Relaxed surfaces of UThPt4 (P4/nmm)

Miller indices refer to the conventional cell with roughly a = 4.1 Å, c = 14.5 Å. A slab's termination, or an adsorbate's site, needn't be the most stable one. Unless it was free, the lattice is the bulk crystal's, which may come from another functional.

A (001) slab (16 Pt, 4 Th and 4 U atoms), relaxed in RPBE:
24
Lattice="5.8938 0 0 0 5.8944 0 0 0 27.3077" pbc="T T F"
Th 2.947 1.474 7.873
Th 0 4.421 7.873
Pt 0 1.474 8.112
Pt 2.947 4.421 8.112
Pt 1.473 0 10.139
Pt 4.42 0 10.139
Pt 1.473 2.947 10.139
Pt 4.42 2.947 10.139
Pt 0 1.474 12.109
Pt 2.947 4.421 12.109
U 2.947 1.474 12.369
U 0 4.421 12.369
U 0 1.474 14.938
U 2.947 4.421 14.938
Pt 2.947 1.474 15.199
Pt 0 4.421 15.199
Pt 1.473 0 17.168
Pt 4.42 0 17.168
Pt 1.473 2.947 17.168
Pt 4.42 2.947 17.168
Pt 2.947 1.474 19.196
Pt 0 4.421 19.196
Th 0 1.474 19.435
Th 2.947 4.421 19.435

A (001) slab with H added as an adsorbate (1 H, 16 Pt, 4 Th and 4 U atoms), relaxed in RPBE with the first 16 atoms held:
25
Lattice="5.8938 0 0 0 5.8944 0 0 0 27.3077" pbc="T T F"
Th 2.947 1.474 6.623
Th 0 4.421 6.623
Pt 0 1.474 6.862
Pt 2.947 4.421 6.862
Pt 1.473 0 8.889
Pt 4.42 0 8.889
Pt 1.473 2.947 8.889
Pt 4.42 2.947 8.889
Pt 0 1.474 10.859
Pt 2.947 4.421 10.859
U 2.947 1.474 11.119
U 0 4.421 11.119
U 0 1.474 13.688
U 2.947 4.421 13.688
Pt 2.947 1.474 13.949
Pt 0 4.421 13.949
Pt 1.473 0 15.952
Pt 4.421 0 15.952
Pt 1.473 2.947 15.951
Pt 4.421 2.947 15.952
Pt 2.947 1.474 17.996
Pt 0 4.421 17.977
Th 0 1.474 18.164
Th 2.947 4.421 18.164
H 5.89 4.423 19.595

A (001) slab with CO added as an adsorbate (1 C, 1 O, 16 Pt, 4 Th and 4 U atoms), relaxed in RPBE with the first 16 atoms held:
26
Lattice="5.8938 0 0 0 5.8944 0 0 0 27.3077" pbc="T T F"
Th 2.947 1.474 6.623
Th 0 4.421 6.623
Pt 0 1.474 6.862
Pt 2.947 4.421 6.862
Pt 1.473 0 8.889
Pt 4.42 0 8.889
Pt 1.473 2.947 8.889
Pt 4.42 2.947 8.889
Pt 0 1.474 10.859
Pt 2.947 4.421 10.859
U 2.947 1.474 11.119
U 0 4.421 11.119
U 0 1.474 13.688
U 2.947 4.421 13.688
Pt 2.947 1.474 13.949
Pt 0 4.421 13.949
Pt 1.471 2.95 15.985
Pt 4.423 2.95 15.985
Pt 1.471 5.892 15.985
Pt 4.423 5.892 15.985
Pt 2.947 1.474 18.029
Pt 0 4.421 17.972
Th 0 1.473 18.158
Th 2.947 4.421 18.157
C 0.001 4.419 19.844
O 0.003 4.418 21.025

A (001) slab with CO added as an adsorbate (1 C, 1 O, 16 Pt, 4 Th and 4 U atoms, net moment 0.1 μB), relaxed in RPBE with the first 16 atoms held:
26
Lattice="5.8938 0 0 0 5.8944 0 0 0 27.3077" pbc="T T F"
Th 2.947 1.474 6.623
Th 0 4.421 6.623
Pt 0 1.474 6.862
Pt 2.947 4.421 6.862
Pt 1.473 0 8.889
Pt 4.42 0 8.889
Pt 1.473 2.947 8.889
Pt 4.42 2.947 8.889
Pt 0 1.474 10.859
Pt 2.947 4.421 10.859
U 2.947 1.474 11.119
U 0 4.421 11.119
U 0 1.474 13.688
U 2.947 4.421 13.688
Pt 2.947 1.474 13.949
Pt 0 4.421 13.949
Pt 1.47 0.004 15.918
Pt 4.416 0.004 15.904
Pt 1.472 2.942 15.915
Pt 4.417 2.943 15.912
Pt 2.949 1.464 17.907
Pt 0.014 4.417 17.87
Th 0.024 1.469 18.272
Th 2.956 4.429 18.254
C 5.038 3.792 19.684
O 5.59 2.912 20.374
